Relaxed crystal structures

TlAgF6 (P-1), relaxed in r2SCAN:
{"group": "P-1", "cell": {"a": 3.639, "b": 5.223, "c": 6.179, "alpha": 83.65, "beta": 109.36, "gamma": 100.91}, "sites": [["Tl", "1a", 0, 0, 0], ["Ag", "1h", 0.5, 0.5, 0.5], ["F", "2i", 0.2566, 0.1729, 0.355], ["F", "2i", 0.0536, 0.6612, 0.3155], ["F", "2i", 0.5797, 0.2449, 0.9948]]}

TlAgF6 (P-1), relaxed in PBEsol:
{"group": "P-1", "cell": {"a": 5.852, "b": 5.811, "c": 6.349, "alpha": 55.27, "beta": 51.11, "gamma": 53.07}, "sites": [["Tl", "1a", 0, 0, 0], ["Ag", "1h", 0.5, 0.5, 0.5], ["F", "2i", 0.8928, 0.5629, 0.2675], ["F", "2i", 0.285, 0.8662, 0.5918], ["F", "2i", 0.6235, 0.2285, 0.921]]}

TlAgF6 (P42/m), relaxed in r2SCAN:
{"group": "P4_2/m", "cell": {"a": 6.246, "c": 7.401}, "sites": [["Tl", "2e", 0, 0, 0.25], ["Ag", "2c", 0, 0.5, 0], ["F", "8k", 0.1424, 0.3328, 0.1828], ["F", "4j", 0.8324, 0.1116, 0]]}

TlAgF6 (P21/c), relaxed in r2SCAN:
{"group": "P2_1/c", "cell": {"a": 3.744, "b": 8.194, "c": 7.669, "beta": 105.58}, "sites": [["Tl", "2a", 0, 0, 0], ["Ag", "2c", 0, 0, 0.5], ["F", "4e", 0.0785, 0.2727, 0.951], ["F", "4e", 0.2623, 0.9396, 0.3255], ["F", "4e", 0.6382, 0.0842, 0.1396]]}
